Relaxed crystal structures

In2Ta3Cl9 (C2/m), relaxed in r2SCAN:
{"group": "C2/m", "cell": {"a": 11.276, "b": 15.096, "c": 9.615, "beta": 116.54}, "sites": [["In", "8j", 0.1065, 0.1484, 0.3417], ["Ta", "4i", 0.3975, 0, 0.13], ["Ta", "8j", 0.1229, 0.405, 0.1401], ["Cl", "4g", 0, 0.2719, 0], ["Cl", "4i", 0.2022, 0, 0.6651], ["Cl", "4i", 0.2659, 0, 0.2941], ["Cl", "8j", 0.0258, 0.3859, 0.3222], ["Cl", "8j", 0.2181, 0.2183, 0.6763], ["Cl", "8j", 0.232, 0.1144, 0.9872]]}

K2Ta3Cl9 (P-1), no spin, relaxed in r2SCAN:
{"group": "P-1", "cell": {"a": 9.774, "b": 9.744, "c": 9.561, "alpha": 104.42, "beta": 100.77, "gamma": 118.07}, "sites": [["K", "2i", 0.9328, 0.2724, 0.3088], ["K", "2i", 0.2682, 0.964, 0.3417], ["Ta", "2i", 0.3753, 0.3819, 0.1263], ["Ta", "2i", 0.716, 0.5528, 0.1439], ["Ta", "2i", 0.5415, 0.7222, 0.138], ["Cl", "2i", 0.71, 0.2974, 0.0056], ["Cl", "2i", 0.1896, 0.1682, 0.6641], ["Cl", "2i", 0.217, 0.2317, 0.2832], ["Cl", "2i", 0.6099, 0.4222, 0.3204], ["Cl", "2i", 0.402, 0.6262, 0.3156], ["Cl", "2i", 1.0069, 0.379, 0.6685], ["Cl", "2i", 0.4034, 0.992, 0.6822], ["Cl", "2i", 0.0916, 0.2964, 0.9782], ["Cl", "2i", 0.304, 0.0931, 0.9866]]}
